Relaxed structures: Im-3m Li(110) on I4/mmm WSi2(001)

12 cells of Li(110) on 10 of WSi2(001), with [1-11] along [1-10]; the film is strained by +1.3% and −1.0% in the plane and −0.5% along its normal. The learned potential PET-MAD placed the film on the substrate, for up to three pairs of terminations. DFT then relaxed up to 6 Å on each side of the interface, with the rest of the substrate held and the rest of the film rigid, and the same atoms of each slab alone.

The interface (Li60Si60W30), relaxed in r2SCAN+rVV10:
150
Lattice="-6.4072 6.4072 0 -9.6108 -6.4072 0 0 0 35.84" pbc="T T F"
Si -11.207 -4.807 7.081
Si -8.003 -4.807 7.081
Si -14.411 -1.604 7.081
Si -11.207 -1.604 7.081
Si -8.003 -1.604 7.081
Si -4.8 -1.604 7.081
Si -11.207 1.6 7.081
Si -8.003 1.6 7.081
Si -4.8 1.6 7.081
Si -8.003 4.804 7.081
W -12.812 -3.204 8.358
W -9.608 -3.204 8.358
W -6.405 -3.204 8.358
W -16.015 -0.001 8.358
W -12.812 -0.001 8.358
W -9.608 -0.001 8.358
W -6.405 -0.001 8.358
W -3.201 -0.001 8.358
W -9.608 3.203 8.358
W -6.405 3.203 8.358
Si -11.209 -4.807 9.608
Si -8.005 -4.807 9.608
Si -14.413 -1.604 9.608
Si -11.209 -1.604 9.608
Si -8.005 -1.604 9.608
Si -4.802 -1.603 9.608
Si -11.209 1.6 9.608
Si -8.005 1.6 9.608
Si -4.802 1.6 9.608
Si -8.005 4.804 9.608
Si -9.61 -3.204 10.913
Si -6.406 -3.204 10.913
Si -12.813 -0.001 10.913
Si -9.61 -0.001 10.913
Si -6.406 -0.001 10.913
Si -3.202 -0.001 10.913
Si -9.61 3.203 10.913
Si -6.406 3.203 10.913
Si -3.202 3.203 10.913
Si -6.406 6.406 10.913
W -8.009 -4.805 12.203
W -11.213 -1.602 12.203
W -8.009 -1.602 12.203
W -4.805 -1.602 12.203
W -11.213 1.602 12.203
W -8.009 1.602 12.203
W -4.805 1.602 12.203
W -1.602 1.602 12.203
W -8.009 4.805 12.203
W -4.805 4.805 12.203
Si -12.81 -3.2 13.514
Si -9.609 -3.209 13.532
Si -6.408 -3.204 13.511
Si -12.808 -0.003 13.53
Si -9.61 -0.002 13.539
Si -6.411 0.003 13.522
Si -3.207 0.005 13.53
Si 0 -0.001 13.535
Si -9.614 3.206 13.524
Si -6.408 3.202 13.506
Si -8.001 -4.83 14.839
Si -14.415 -1.575 14.829
Si -11.191 -1.601 14.846
Si -8.02 -1.585 14.838
Si -4.813 -1.594 14.829
Si -11.205 1.576 14.841
Si -8.033 1.61 14.833
Si -4.796 1.59 14.821
Si -1.595 1.58 14.847
Si -8.02 4.835 14.83
W -6.405 3.225 16.029
W -3.202 3.203 16.049
W -9.589 -3.223 16.099
W -6.404 -3.209 16.052
W -12.805 -0.02 16.113
W -6.412 0.031 16.075
W -3.228 -0.018 16.119
W -9.628 3.214 16.087
W -9.603 -6.4 16.155
W -9.608 0.002 16.159
Si -7.895 -4.798 17.429
Si -11.197 -1.754 17.428
Si -7.887 -1.676 17.42
Si -5.001 -1.585 17.448
Si -1.759 1.632 17.418
Si -11.251 1.734 17.427
Si -7.936 1.759 17.417
Si -4.899 1.766 17.444
Si -7.966 4.716 17.378
Si -4.761 4.675 17.441
Li -9.68 -3.964 19.036
Li -12.788 -3.175 19.047
Li -6.87 0.065 19.016
Li -9.678 3.93 19.035
Li -6.473 -3.272 19.063
Li -11.992 -0.015 19.075
Li -4.066 0.208 19.122
Li -6.428 3.342 19.06
Li -1.401 -0.079 19.214
Li -9.556 1.356 19.223
Li -9.475 -1.364 19.255
Li -14.68 -0.11 19.295
Li -11.361 2.431 21.55
Li -8.525 -4.388 21.617
Li -10.839 -2.165 21.609
Li -7.189 -1.682 21.557
Li -5.787 1.168 21.63
Li -2.363 1.522 21.573
Li -8.09 3.083 21.591
Li -4.573 3.852 21.585
Li -3.825 -1.203 21.708
Li -12.828 -0.017 21.841
Li -9.274 0.35 21.84
Li -6.764 5.724 21.804
Li -10.291 -4.616 24.085
Li -6.82 -4.082 24.085
Li -12.427 -2.48 24.085
Li -8.956 -1.946 24.085
Li -5.486 -1.412 24.085
Li -2.015 -0.878 24.085
Li -14.562 -0.344 24.085
Li -11.092 0.19 24.085
Li -7.621 0.724 24.085
Li -4.151 1.258 24.085
Li -9.757 2.86 24.085
Li -6.287 3.393 24.085
Li -8.553 -4.361 26.491
Li -10.689 -2.225 26.491
Li -7.218 -1.691 26.491
Li -3.748 -1.157 26.491
Li -12.825 -0.089 26.491
Li -9.354 0.445 26.491
Li -5.883 0.979 26.491
Li -2.413 1.513 26.491
Li -11.49 2.581 26.491
Li -8.019 3.114 26.491
Li -4.548 3.648 26.491
Li -6.684 5.784 26.491
Li -10.291 -4.612 28.843
Li -6.821 -4.078 28.843
Li -12.427 -2.477 28.843
Li -8.956 -1.943 28.843
Li -5.486 -1.409 28.843
Li -2.015 -0.875 28.843
Li -14.563 -0.341 28.843
Li -11.092 0.193 28.843
Li -7.622 0.727 28.843
Li -4.151 1.261 28.843
Li -9.757 2.863 28.843
Li -6.287 3.397 28.843

The strained slab of Im-3m Li(110) alone (Li60), relaxed in r2SCAN+rVV10:
60
Lattice="-6.4072 6.4072 0 -9.6108 -6.4072 0 0 0 23.04" pbc="T T F"
Li -10.282 -4.599 6.765
Li -6.811 -4.065 6.765
Li -12.417 -2.463 6.765
Li -8.947 -1.93 6.765
Li -5.476 -1.395 6.765
Li -2.006 -0.862 6.765
Li -14.553 -0.328 6.765
Li -11.083 0.206 6.765
Li -7.612 0.74 6.765
Li -4.141 1.274 6.765
Li -9.748 2.876 6.765
Li -6.277 3.41 6.765
Li -8.544 -4.345 9.115
Li -10.679 -2.209 9.115
Li -7.209 -1.675 9.115
Li -3.738 -1.142 9.115
Li -12.815 -0.074 9.115
Li -9.345 0.46 9.115
Li -5.874 0.994 9.115
Li -2.403 1.528 9.115
Li -11.48 2.596 9.115
Li -8.01 3.13 9.115
Li -4.539 3.664 9.115
Li -6.675 5.8 9.115
Li -10.281 -4.604 11.517
Li -6.81 -4.07 11.517
Li -12.417 -2.468 11.517
Li -8.946 -1.934 11.517
Li -5.476 -1.4 11.517
Li -2.005 -0.866 11.517
Li -14.552 -0.332 11.517
Li -11.082 0.201 11.517
Li -7.611 0.735 11.517
Li -4.141 1.269 11.517
Li -9.747 2.871 11.517
Li -6.277 3.405 11.517
Li -8.543 -4.349 13.923
Li -10.679 -2.213 13.923
Li -7.208 -1.679 13.923
Li -3.738 -1.145 13.923
Li -12.815 -0.078 13.923
Li -9.344 0.456 13.923
Li -5.873 0.99 13.923
Li -2.403 1.524 13.923
Li -11.48 2.592 13.923
Li -8.009 3.126 13.923
Li -4.538 3.66 13.923
Li -6.674 5.796 13.923
Li -10.281 -4.601 16.275
Li -6.811 -4.067 16.275
Li -12.417 -2.465 16.275
Li -8.946 -1.931 16.275
Li -5.476 -1.397 16.275
Li -2.005 -0.863 16.275
Li -14.553 -0.329 16.275
Li -11.082 0.205 16.275
Li -7.612 0.739 16.275
Li -4.141 1.273 16.275
Li -9.747 2.875 16.275
Li -6.277 3.408 16.275
